Relaxed crystal structures

Si2Te (Cmcm), relaxed in rev-vdW-DF2:
{"group": "Cmcm", "cell": {"a": 3.984, "b": 20.155, "c": 3.856}, "sites": [["Si", "4c", 0, 0.034, 0.25], ["Si", "4c", 0, 0.5988, 0.25], ["Te", "4c", 0, 0.3182, 0.25]]}
